Relaxed structures from a DFT study of a neutral Sn atom on Si's site in clean Si(001)-2×1, with its top layer of P

They can include metastable forms, forms that only their symmetry keeps from distorting, and reference structures, such as a clean host or a free molecule. Many lattices were held, and may come from another functional. Learned potentials proposed many of the starting structures, and made any amorphous part.

A slab (32 H, 16 P, 207 Si and 1 Sn atoms), relaxed in r2SCAN+rVV10 with the first 64 atoms held:
256
Lattice="15.3748 0 0 0 15.3748 0 0 0 32.5" pbc="T T F"
H 1.133 1.922 6
H 2.711 1.922 6
H 4.977 1.922 6
H 6.554 1.922 6
H 8.82 1.922 6
H 10.398 1.922 6
H 12.664 1.922 6
H 14.242 1.922 6
H 1.133 5.766 6
H 2.711 5.766 6
H 4.977 5.766 6
H 6.554 5.766 6
H 8.82 5.766 6
H 10.398 5.766 6
H 12.664 5.766 6
H 14.242 5.766 6
H 1.133 9.609 6
H 2.711 9.609 6
H 4.977 9.609 6
H 6.554 9.609 6
H 8.82 9.609 6
H 10.398 9.609 6
H 12.664 9.609 6
H 14.242 9.609 6
H 1.133 13.453 6
H 2.711 13.453 6
H 4.977 13.453 6
H 6.554 13.453 6
H 8.82 13.453 6
H 10.398 13.453 6
H 12.664 13.453 6
H 14.242 13.453 6
Si 0 1.922 6.968
Si 3.844 1.922 6.968
Si 7.687 1.922 6.968
Si 11.531 1.922 6.968
Si 0 5.766 6.968
Si 3.844 5.766 6.968
Si 7.687 5.766 6.968
Si 11.531 5.766 6.968
Si 0 9.609 6.968
Si 3.844 9.609 6.968
Si 7.687 9.609 6.968
Si 11.531 9.609 6.968
Si 0 13.453 6.968
Si 3.844 13.453 6.968
Si 7.687 13.453 6.968
Si 11.531 13.453 6.968
Si 0 0 8.327
Si 3.844 0 8.327
Si 7.687 0 8.327
Si 11.531 0 8.327
Si 0 3.844 8.327
Si 3.844 3.844 8.327
Si 7.687 3.844 8.327
Si 11.531 3.844 8.327
Si 0 7.687 8.327
Si 3.844 7.687 8.327
Si 7.687 7.687 8.327
Si 11.531 7.687 8.327
Si 0 11.531 8.327
Si 3.844 11.531 8.327
Si 7.687 11.531 8.327
Si 11.531 11.531 8.327
Si 1.922 0 9.677
Si 5.766 0 9.688
Si 9.609 0 9.677
Si 13.453 0 9.688
Si 1.922 3.843 9.677
Si 5.765 3.844 9.687
Si 9.609 3.843 9.677
Si 13.453 3.844 9.688
Si 1.922 7.687 9.677
Si 5.765 7.687 9.688
Si 9.609 7.687 9.677
Si 13.453 7.687 9.688
Si 1.922 11.531 9.677
Si 5.765 11.531 9.688
Si 9.609 11.531 9.677
Si 13.453 11.531 9.688
Si 1.922 1.922 11.029
Si 5.765 1.922 11.048
Si 9.609 1.922 11.029
Si 13.452 1.922 11.048
Si 1.922 5.765 11.028
Si 5.765 5.765 11.048
Si 9.608 5.765 11.028
Si 13.452 5.766 11.048
Si 1.922 9.609 11.029
Si 5.765 9.609 11.048
Si 9.609 9.609 11.029
Si 13.452 9.609 11.048
Si 1.923 13.453 11.028
Si 5.766 13.453 11.048
Si 9.608 13.453 11.028
Si 13.451 13.453 11.047
Si 0.011 1.922 12.395
Si 3.833 1.922 12.396
Si 7.698 1.922 12.395
Si 11.519 1.922 12.395
Si 0.011 5.765 12.393
Si 3.832 5.765 12.395
Si 7.698 5.765 12.395
Si 11.518 5.765 12.395
Si 0.011 9.609 12.395
Si 3.833 9.609 12.396
Si 7.698 9.608 12.395
Si 11.519 9.609 12.395
Si 0.011 13.453 12.39
Si 3.834 13.453 12.396
Si 7.698 13.453 12.395
Si 11.517 13.453 12.394
Si 0.017 11.533 13.748
Si 0.017 15.372 13.748
Si 3.828 0 13.753
Si 7.704 0 13.752
Si 11.51 0 13.752
Si 0.017 3.845 13.752
Si 3.826 3.844 13.753
Si 7.703 3.844 13.753
Si 11.511 3.844 13.753
Si 0.016 7.686 13.751
Si 3.826 7.686 13.753
Si 7.703 7.686 13.753
Si 11.51 7.687 13.752
Si 3.828 11.53 13.753
Si 7.704 11.531 13.752
Si 11.51 11.531 13.752
Si 5.767 0 15.075
Si 9.606 0 15.148
Si 1.921 3.844 15.146
Si 5.765 3.844 15.075
Si 9.607 3.844 15.148
Si 13.451 3.845 15.071
Si 1.92 7.685 15.146
Si 5.764 7.686 15.075
Si 9.606 7.686 15.148
Si 13.451 7.685 15.07
Si 1.921 11.534 15.142
Si 5.767 11.53 15.076
Si 9.606 11.53 15.148
Si 13.452 11.533 15.067
Si 1.921 15.372 15.142
Si 13.452 15.372 15.067
Si 5.765 1.922 16.418
Si 13.45 1.92 16.406
Si 5.764 5.765 16.419
Si 13.447 5.765 16.416
Si 5.765 9.607 16.418
Si 13.45 9.611 16.406
Si 5.767 13.452 16.418
Si 13.452 13.453 16.411
Si 1.915 1.918 16.511
Si 9.605 1.923 16.521
Si 1.919 5.765 16.52
Si 9.605 5.765 16.522
Si 1.915 9.612 16.511
Si 9.604 9.608 16.521
Si 1.926 13.452 16.518
Si 9.606 13.452 16.52
Si 3.89 1.914 17.815
Si 7.63 1.926 17.833
Si 11.587 1.92 17.816
Si 15.314 1.919 17.816
Si 3.896 5.765 17.827
Si 7.63 5.765 17.832
Si 11.581 5.765 17.829
Si 15.314 5.765 17.823
Si 3.889 9.615 17.814
Si 7.629 9.603 17.833
Si 11.586 9.61 17.816
Si 15.314 9.611 17.816
Si 3.902 13.452 17.828
Si 7.632 13.452 17.83
Si 11.585 13.452 17.819
Si 15.322 13.452 17.816
Si 3.925 0.001 19.184
Si 7.609 0.002 19.188
Si 11.61 0 19.174
Si 3.907 3.831 19.172
Si 7.604 3.848 19.197
Si 11.604 3.836 19.18
Si 15.284 3.839 19.176
Si 3.907 7.699 19.171
Si 7.604 7.681 19.197
Si 11.604 7.694 19.18
Si 15.285 7.691 19.175
Si 3.924 11.528 19.184
Si 7.608 11.528 19.187
Si 11.61 11.529 19.174
Si 15.298 11.532 19.173
Si 15.299 15.372 19.174
Si 9.614 0.005 20.375
Si 1.908 3.836 20.37
Si 9.611 3.837 20.389
Si 1.908 7.693 20.369
Si 9.611 7.692 20.389
Si 1.921 11.531 20.373
Si 9.613 11.525 20.374
Si 1.922 15.373 20.373
Si 5.767 0.004 20.705
Si 5.74 3.824 20.69
Si 13.445 3.841 20.695
Si 5.74 7.705 20.69
Si 13.446 7.689 20.695
Si 5.767 11.525 20.704
Si 13.456 11.534 20.683
Si 13.456 15.37 20.683
Si 1.857 5.765 21.641
Si 9.619 13.452 21.648
Si 1.921 1.918 21.657
Si 9.618 1.916 21.677
Si 9.683 5.764 21.655
Si 1.921 9.611 21.657
Si 9.616 9.613 21.676
Si 1.923 13.452 21.658
Si 5.778 1.919 22.141
Si 13.459 1.91 22.104
Si 5.589 5.764 22.056
Si 13.442 5.765 22.116
Si 5.778 9.611 22.141
Si 13.46 9.619 22.103
Si 5.769 13.451 22.117
Si 13.457 13.452 22.105
Si 0.217 1.914 23.219
Si 3.618 1.92 23.228
Si 11.335 1.899 23.228
Si 0.187 5.765 23.226
Si 3.528 5.764 23.216
Si 0.217 9.614 23.22
Si 3.617 9.609 23.228
Si 11.334 9.63 23.226
Si 0.22 13.453 23.221
Si 3.623 13.451 23.227
Si 7.921 13.451 23.216
Si 11.319 13.452 23.216
Si 7.935 1.876 23.267
Si 11.333 5.764 23.251
Si 7.934 9.651 23.268
Sn 7.821 5.763 23.387
P 0.746 3.838 24.493
P 3.041 3.845 24.494
P 10.84 3.797 24.523
P 0.745 7.69 24.493
P 3.04 7.684 24.495
P 10.838 7.733 24.523
P 0.767 11.532 24.496
P 3.064 11.53 24.5
P 10.778 11.547 24.501
P 8.475 11.569 24.502
P 8.471 15.333 24.502
P 0.766 15.372 24.496
P 3.063 15.373 24.499
P 10.774 15.356 24.502
P 8.568 3.633 24.695
P 8.566 7.895 24.694

A slab (32 H, 16 P, 207 Si and 1 Sn atoms), relaxed in r2SCAN+rVV10 with the first 64 atoms held:
256
Lattice="15.3748 0 0 0 15.3748 0 0 0 32.5" pbc="T T F"
H 1.133 1.922 6
H 2.711 1.922 6
H 4.977 1.922 6
H 6.554 1.922 6
H 8.82 1.922 6
H 10.398 1.922 6
H 12.664 1.922 6
H 14.242 1.922 6
H 1.133 5.766 6
H 2.711 5.766 6
H 4.977 5.766 6
H 6.554 5.766 6
H 8.82 5.766 6
H 10.398 5.766 6
H 12.664 5.766 6
H 14.242 5.766 6
H 1.133 9.609 6
H 2.711 9.609 6
H 4.977 9.609 6
H 6.554 9.609 6
H 8.82 9.609 6
H 10.398 9.609 6
H 12.664 9.609 6
H 14.242 9.609 6
H 1.133 13.453 6
H 2.711 13.453 6
H 4.977 13.453 6
H 6.554 13.453 6
H 8.82 13.453 6
H 10.398 13.453 6
H 12.664 13.453 6
H 14.242 13.453 6
Si 0 1.922 6.968
Si 3.844 1.922 6.968
Si 7.687 1.922 6.968
Si 11.531 1.922 6.968
Si 0 5.766 6.968
Si 3.844 5.766 6.968
Si 7.687 5.766 6.968
Si 11.531 5.766 6.968
Si 0 9.609 6.968
Si 3.844 9.609 6.968
Si 7.687 9.609 6.968
Si 11.531 9.609 6.968
Si 0 13.453 6.968
Si 3.844 13.453 6.968
Si 7.687 13.453 6.968
Si 11.531 13.453 6.968
Si 0 0 8.327
Si 3.844 0 8.327
Si 7.687 0 8.327
Si 11.531 0 8.327
Si 0 3.844 8.327
Si 3.844 3.844 8.327
Si 7.687 3.844 8.327
Si 11.531 3.844 8.327
Si 0 7.687 8.327
Si 3.844 7.687 8.327
Si 7.687 7.687 8.327
Si 11.531 7.687 8.327
Si 0 11.531 8.327
Si 3.844 11.531 8.327
Si 7.687 11.531 8.327
Si 11.531 11.531 8.327
Si 1.922 0 9.677
Si 5.765 0 9.687
Si 9.609 0 9.677
Si 13.453 0.001 9.687
Si 1.922 3.844 9.678
Si 5.765 3.844 9.688
Si 9.609 3.844 9.677
Si 13.453 3.844 9.688
Si 1.922 7.687 9.678
Si 5.765 7.687 9.688
Si 9.609 7.687 9.678
Si 13.453 7.687 9.688
Si 1.922 11.531 9.678
Si 5.765 11.531 9.687
Si 9.609 11.531 9.677
Si 13.453 11.53 9.687
Si 1.922 1.922 11.03
Si 5.765 1.922 11.048
Si 9.609 1.922 11.03
Si 13.453 1.923 11.049
Si 1.922 5.765 11.03
Si 5.765 5.765 11.048
Si 9.609 5.765 11.03
Si 13.453 5.765 11.049
Si 1.922 9.609 11.03
Si 5.765 9.609 11.048
Si 9.609 9.609 11.03
Si 13.452 9.608 11.049
Si 1.922 13.453 11.029
Si 5.765 13.453 11.047
Si 9.609 13.453 11.029
Si 13.453 13.453 11.043
Si 0.011 1.922 12.396
Si 3.833 1.922 12.396
Si 7.698 1.922 12.396
Si 11.519 1.923 12.397
Si 0.011 5.765 12.396
Si 3.833 5.766 12.396
Si 7.698 5.765 12.396
Si 11.52 5.766 12.396
Si 0.011 9.609 12.397
Si 3.833 9.609 12.396
Si 7.698 9.609 12.396
Si 11.519 9.609 12.397
Si 0.008 13.453 12.391
Si 3.833 13.453 12.394
Si 7.697 13.453 12.394
Si 11.522 13.453 12.391
Si 3.827 -0.001 13.752
Si 7.703 -0.001 13.752
Si 0.017 3.845 13.755
Si 3.827 3.844 13.754
Si 7.704 3.844 13.754
Si 11.513 3.845 13.755
Si 0.017 7.687 13.755
Si 3.827 7.687 13.754
Si 7.703 7.687 13.754
Si 11.512 7.686 13.755
Si 0.014 11.534 13.751
Si 3.827 11.532 13.752
Si 7.703 11.532 13.752
Si 11.515 11.534 13.751
Si 0.014 15.372 13.751
Si 11.515 15.372 13.75
Si 5.765 -0.001 15.076
Si 13.452 0.001 15.075
Si 1.923 3.844 15.148
Si 5.765 3.843 15.077
Si 9.608 3.845 15.148
Si 13.452 3.844 15.076
Si 1.922 7.687 15.148
Si 5.765 7.688 15.077
Si 9.607 7.687 15.148
Si 13.452 7.687 15.076
Si 1.919 11.537 15.141
Si 5.764 11.532 15.077
Si 9.61 11.536 15.141
Si 13.452 11.531 15.075
Si 1.919 15.37 15.14
Si 9.61 15.37 15.14
Si 5.764 1.921 16.419
Si 13.451 1.923 16.419
Si 5.764 5.766 16.42
Si 13.451 5.766 16.42
Si 5.764 9.61 16.419
Si 13.451 9.609 16.419
Si 5.764 13.453 16.422
Si 13.451 13.453 16.417
Si 1.916 1.914 16.509
Si 9.612 1.915 16.509
Si 1.924 5.766 16.523
Si 9.603 5.766 16.524
Si 1.915 9.617 16.509
Si 9.612 9.617 16.509
Si 1.925 13.453 16.519
Si 9.603 13.453 16.519
Si 3.885 1.912 17.815
Si 7.643 1.912 17.816
Si 11.58 1.922 17.823
Si 15.322 1.922 17.824
Si 3.9 5.766 17.834
Si 7.627 5.766 17.835
Si 11.581 5.766 17.827
Si 15.321 5.766 17.827
Si 3.885 9.62 17.815
Si 7.642 9.62 17.816
Si 11.58 9.61 17.824
Si 15.322 9.61 17.824
Si 3.898 13.453 17.834
Si 7.629 13.453 17.834
Si 11.579 13.454 17.821
Si 15.323 13.454 17.821
Si 3.92 0.002 19.192
Si 7.604 0.001 19.193
Si 11.602 0 19.179
Si 15.298 -0.001 19.18
Si 3.905 3.827 19.172
Si 7.621 3.827 19.173
Si 11.6 3.844 19.184
Si 15.3 3.843 19.184
Si 3.904 7.706 19.172
Si 7.62 7.706 19.173
Si 11.6 7.688 19.183
Si 15.299 7.688 19.183
Si 3.921 11.531 19.192
Si 7.605 11.531 19.193
Si 11.602 11.533 19.179
Si 15.298 11.533 19.179
Si 1.918 0.003 20.385
Si 9.607 0.003 20.385
Si 1.918 3.848 20.396
Si 9.607 3.848 20.396
Si 1.918 7.685 20.395
Si 9.607 7.685 20.396
Si 1.918 11.529 20.384
Si 9.607 11.53 20.385
Si 5.762 3.73 20.639
Si 5.761 7.802 20.638
Si 13.449 3.838 20.685
Si 13.449 7.693 20.685
Si 5.762 11.545 20.715
Si 13.449 11.538 20.682
Si 5.761 15.362 20.715
Si 13.449 15.369 20.683
Si 1.911 1.924 21.674
Si 9.612 1.924 21.674
Si 1.886 5.766 21.691
Si 9.636 5.766 21.692
Si 1.911 9.609 21.672
Si 9.611 9.609 21.674
Si 1.917 13.453 21.664
Si 9.606 13.454 21.665
Si 5.76 1.895 22.14
Si 13.447 1.911 22.098
Si 13.447 5.766 22.09
Si 5.76 9.638 22.14
Si 13.447 9.621 22.097
Si 5.76 13.454 22.13
Si 13.447 13.454 22.107
Sn 5.759 5.766 22.223
Si 0.193 1.912 23.223
Si 11.327 1.913 23.226
Si 0.165 5.767 23.225
Si 11.354 5.766 23.228
Si 0.193 9.62 23.221
Si 11.327 9.621 23.225
Si 0.209 13.453 23.222
Si 3.612 13.452 23.236
Si 7.908 13.455 23.235
Si 11.311 13.454 23.225
Si 3.598 1.93 23.253
Si 7.922 1.93 23.251
Si 3.598 9.603 23.252
Si 7.922 9.603 23.25
Si 3.455 5.766 23.382
Si 8.064 5.767 23.38
P 8.468 -0.001 24.509
P 0.668 3.832 24.51
P 10.85 3.832 24.513
P 0.667 7.702 24.509
P 10.848 7.702 24.513
P 0.75 11.535 24.499
P 3.048 11.534 24.509
P 8.471 11.535 24.508
P 10.769 11.536 24.501
P 0.75 15.371 24.499
P 3.049 15.372 24.51
P 10.766 15.372 24.503
P 2.957 3.816 24.582
P 8.56 3.817 24.58
P 2.956 7.717 24.581
P 8.559 7.718 24.58

A slab (32 H, 16 P, 207 Si and 1 Sn atoms), relaxed in r2SCAN+rVV10 with the first 64 atoms held:
256
Lattice="15.3748 0 0 0 15.3748 0 0 0 32.5" pbc="T T F"
H 1.133 1.922 6
H 2.711 1.922 6
H 4.977 1.922 6
H 6.554 1.922 6
H 8.82 1.922 6
H 10.398 1.922 6
H 12.664 1.922 6
H 14.242 1.922 6
H 1.133 5.766 6
H 2.711 5.766 6
H 4.977 5.766 6
H 6.554 5.766 6
H 8.82 5.766 6
H 10.398 5.766 6
H 12.664 5.766 6
H 14.242 5.766 6
H 1.133 9.609 6
H 2.711 9.609 6
H 4.977 9.609 6
H 6.554 9.609 6
H 8.82 9.609 6
H 10.398 9.609 6
H 12.664 9.609 6
H 14.242 9.609 6
H 1.133 13.453 6
H 2.711 13.453 6
H 4.977 13.453 6
H 6.554 13.453 6
H 8.82 13.453 6
H 10.398 13.453 6
H 12.664 13.453 6
H 14.242 13.453 6
Si 0 1.922 6.968
Si 3.844 1.922 6.968
Si 7.687 1.922 6.968
Si 11.531 1.922 6.968
Si 0 5.766 6.968
Si 3.844 5.766 6.968
Si 7.687 5.766 6.968
Si 11.531 5.766 6.968
Si 0 9.609 6.968
Si 3.844 9.609 6.968
Si 7.687 9.609 6.968
Si 11.531 9.609 6.968
Si 0 13.453 6.968
Si 3.844 13.453 6.968
Si 7.687 13.453 6.968
Si 11.531 13.453 6.968
Si 0 0 8.327
Si 3.844 0 8.327
Si 7.687 0 8.327
Si 11.531 0 8.327
Si 0 3.844 8.327
Si 3.844 3.844 8.327
Si 7.687 3.844 8.327
Si 11.531 3.844 8.327
Si 0 7.687 8.327
Si 3.844 7.687 8.327
Si 7.687 7.687 8.327
Si 11.531 7.687 8.327
Si 0 11.531 8.327
Si 3.844 11.531 8.327
Si 7.687 11.531 8.327
Si 11.531 11.531 8.327
Si 1.922 0.003 9.675
Si 5.765 0 9.688
Si 9.609 0.001 9.677
Si 13.453 0 9.688
Si 1.922 3.844 9.677
Si 5.765 3.844 9.688
Si 9.609 3.844 9.677
Si 13.453 3.844 9.688
Si 1.922 7.687 9.677
Si 5.765 7.687 9.688
Si 9.609 7.687 9.677
Si 13.453 7.687 9.688
Si 1.922 11.529 9.675
Si 5.765 11.531 9.688
Si 9.609 11.53 9.677
Si 13.453 11.531 9.688
Si 1.921 1.923 11.029
Si 5.764 1.922 11.049
Si 9.609 1.922 11.03
Si 13.452 1.922 11.049
Si 1.922 5.766 11.028
Si 5.764 5.765 11.049
Si 9.609 5.765 11.029
Si 13.452 5.765 11.049
Si 1.922 9.608 11.029
Si 5.765 9.609 11.049
Si 9.609 9.609 11.03
Si 13.453 9.609 11.049
Si 1.922 13.453 11.02
Si 5.764 13.453 11.048
Si 9.609 13.453 11.027
Si 13.453 13.453 11.048
Si 0.011 1.923 12.397
Si 3.831 1.923 12.397
Si 7.698 1.922 12.396
Si 11.519 1.922 12.397
Si 0.012 5.765 12.395
Si 3.83 5.765 12.395
Si 7.698 5.765 12.396
Si 11.519 5.765 12.396
Si 0.012 9.608 12.396
Si 3.831 9.608 12.397
Si 7.698 9.609 12.396
Si 11.519 9.609 12.397
Si 0.016 13.453 12.388
Si 3.826 13.453 12.388
Si 7.699 13.453 12.393
Si 11.518 13.453 12.394
Si 0.022 11.535 13.748
Si 3.819 11.535 13.748
Si 0.022 15.371 13.747
Si 3.818 15.371 13.748
Si 0.016 3.846 13.755
Si 3.823 3.845 13.755
Si 7.702 3.844 13.754
Si 11.511 3.844 13.755
Si 0.017 7.686 13.754
Si 3.823 7.686 13.755
Si 7.703 7.687 13.754
Si 11.512 7.687 13.754
Si 7.704 11.533 13.752
Si 11.512 11.532 13.753
Si 7.703 15.373 13.752
Si 11.512 15.373 13.753
Si 5.762 3.845 15.075
Si 9.606 3.843 15.149
Si 13.451 3.845 15.075
Si 5.763 7.686 15.074
Si 9.606 7.689 15.149
Si 13.451 7.686 15.075
Si 5.758 11.539 15.063
Si 9.607 11.533 15.148
Si 13.458 11.539 15.064
Si 5.757 15.366 15.064
Si 9.607 15.373 15.148
Si 13.457 15.366 15.064
Si 1.919 0 15.151
Si 1.919 3.845 15.152
Si 1.919 7.686 15.152
Si 1.92 11.53 15.151
Si 5.75 1.911 16.4
Si 13.463 1.911 16.4
Si 5.764 5.765 16.422
Si 13.448 5.765 16.422
Si 5.75 9.62 16.4
Si 13.463 9.62 16.4
Si 5.762 13.453 16.417
Si 13.451 13.452 16.417
Si 1.919 1.924 16.526
Si 9.605 1.92 16.521
Si 1.918 5.765 16.528
Si 9.605 5.766 16.521
Si 1.919 9.607 16.526
Si 9.606 9.611 16.52
Si 1.919 13.453 16.523
Si 9.606 13.453 16.524
Si 3.898 1.922 17.829
Si 7.61 1.907 17.805
Si 11.601 1.906 17.804
Si 15.314 1.923 17.829
Si 3.898 5.765 17.833
Si 7.632 5.766 17.832
Si 11.577 5.765 17.831
Si 15.313 5.766 17.834
Si 3.898 9.608 17.829
Si 7.61 9.624 17.805
Si 11.601 9.624 17.804
Si 15.315 9.609 17.829
Si 3.897 13.453 17.829
Si 7.628 13.453 17.83
Si 11.583 13.452 17.829
Si 15.316 13.453 17.829
Si 3.92 0 19.187
Si 7.604 0 19.188
Si 11.607 0 19.186
Si 15.292 0 19.187
Si 3.924 3.844 19.192
Si 7.581 3.82 19.161
Si 11.629 3.819 19.159
Si 15.286 3.844 19.194
Si 3.925 7.687 19.193
Si 7.579 7.712 19.161
Si 11.628 7.711 19.16
Si 15.286 7.688 19.193
Si 3.92 11.53 19.187
Si 7.604 11.53 19.188
Si 11.607 11.53 19.186
Si 15.292 11.531 19.187
Si 9.605 3.686 20.278
Si 9.603 7.844 20.278
Si 1.919 0 20.381
Si 1.918 3.841 20.38
Si 1.918 7.69 20.38
Si 1.919 11.531 20.381
Si 9.606 11.545 20.386
Si 9.606 15.359 20.386
Si 5.762 -0.001 20.704
Si 13.448 -0.001 20.702
Si 5.767 3.845 20.717
Si 13.441 3.845 20.716
Si 5.766 7.686 20.718
Si 13.441 7.686 20.716
Si 5.762 11.531 20.703
Si 13.448 11.531 20.702
Sn 9.604 5.765 21.644
Si 1.918 1.921 21.665
Si 9.604 1.882 21.689
Si 1.916 5.765 21.658
Si 1.917 9.61 21.665
Si 9.603 9.647 21.69
Si 1.918 13.453 21.664
Si 9.604 13.452 21.667
Si 5.761 1.918 22.129
Si 13.445 1.918 22.127
Si 5.76 9.613 22.129
Si 13.444 9.613 22.127
Si 5.76 13.452 22.123
Si 13.445 13.453 22.121
Si 5.747 5.765 22.153
Si 13.457 5.765 22.151
Si 0.215 1.921 23.229
Si 3.615 1.922 23.234
Si 0.227 5.766 23.227
Si 3.602 5.765 23.231
Si 0.215 9.61 23.23
Si 3.615 9.61 23.234
Si 0.214 13.453 23.228
Si 3.616 13.452 23.233
Si 7.903 13.452 23.233
Si 11.303 13.452 23.236
Si 7.897 1.919 23.256
Si 11.309 1.92 23.257
Si 7.897 9.611 23.256
Si 11.308 9.611 23.257
Si 7.807 5.765 23.388
Si 11.398 5.765 23.39
P 0.764 -0.001 24.503
P 3.062 -0.001 24.506
P 0.764 3.844 24.502
P 3.06 3.844 24.505
P 0.764 7.688 24.503
P 3.06 7.687 24.505
P 0.764 11.532 24.503
P 3.061 11.531 24.506
P 8.452 11.539 24.516
P 10.752 11.539 24.517
P 8.452 15.365 24.515
P 10.752 15.365 24.517
P 8.445 3.808 24.585
P 10.759 3.808 24.585
P 8.443 7.722 24.584
P 10.758 7.723 24.586
